Relaxed surfaces of Cs2PbS3 (C2/m)

Miller indices refer to the conventional cell with roughly a = 14.3 Å, b = 7.5 Å, c = 10.4 Å, beta = 126.0°. A slab's termination, or an adsorbate's site, needn't be the most stable one. Unless it was free, the lattice is the bulk crystal's, which may come from another functional.

A (20-1) slab (8 Cs, 4 Pb and 12 S atoms), relaxed in r2SCAN with the first 10 atoms held:
24
Lattice="7.3813 0 0 -3.6907 8.5586 0 0 0 30.8947" pbc="T T F"
S 0 7.279 12.679
Cs 0 3.944 13.99
S 3.691 4.485 14.108
Pb 0 7.921 15.027
S 1.808 1.084 15.447
S 5.573 1.084 15.447
Pb 3.691 2.806 15.868
S 0 6.242 16.787
Cs 3.691 6.782 16.904
S 3.691 3.447 18.215
Pb 0.194 1.359 8.574
S 4.114 7.284 9.178
S 2.132 7.989 9.18
Cs -0.304 5.686 9.635
S 0.316 2.505 10.825
Cs 3.906 2.017 11.449
Cs 3.639 7.923 12.503
Cs 0.051 2.804 18.391
Cs 3.475 0.151 19.445
S 3.375 8.222 20.069
Cs 3.994 5.041 21.259
S 1.559 2.737 21.715
S -0.423 3.443 21.717
Pb -0.194 0.809 22.321

A (010) slab (12 Cs, 6 Pb and 18 S atoms), relaxed in r2SCAN:
36
Lattice="10.4182 0 0 1.8627 11.9239 0 0 0 27.5257" pbc="T T F"
S 0 0 8.193
Pb 0.936 1.525 10.012
Pb 11.345 10.399 10.012
Cs 7.022 1.924 10.144
Cs 5.259 9.999 10.144
S 3.378 1.564 10.178
S 10.171 3.655 10.156
Cs 3.001 5.032 10.222
Cs 9.279 6.892 10.222
S 2.11 8.269 10.156
S 8.903 10.36 10.178
S 0 0 11.906
S 6.14 5.962 11.868
Cs 2.997 0.994 13.763
S 6.373 2.308 13.763
Cs 9.727 3.601 13.763
Pb 5.215 4.445 13.763
S 2.789 4.618 13.763
S 9.492 7.306 13.763
Pb 7.066 7.479 13.763
Cs 2.554 8.323 13.763
S 5.908 9.616 13.763
Cs 9.284 10.93 13.763
S 0 0 15.62
S 6.14 5.962 15.657
S 3.378 1.564 17.347
Cs 3.001 5.032 17.304
Cs 9.279 6.892 17.304
S 8.903 10.36 17.347
Cs 7.022 1.924 17.382
S 10.171 3.655 17.37
S 2.11 8.269 17.37
Cs 5.259 9.999 17.382
Pb 0.936 1.525 17.514
Pb 11.345 10.399 17.514
S 0 0 19.333
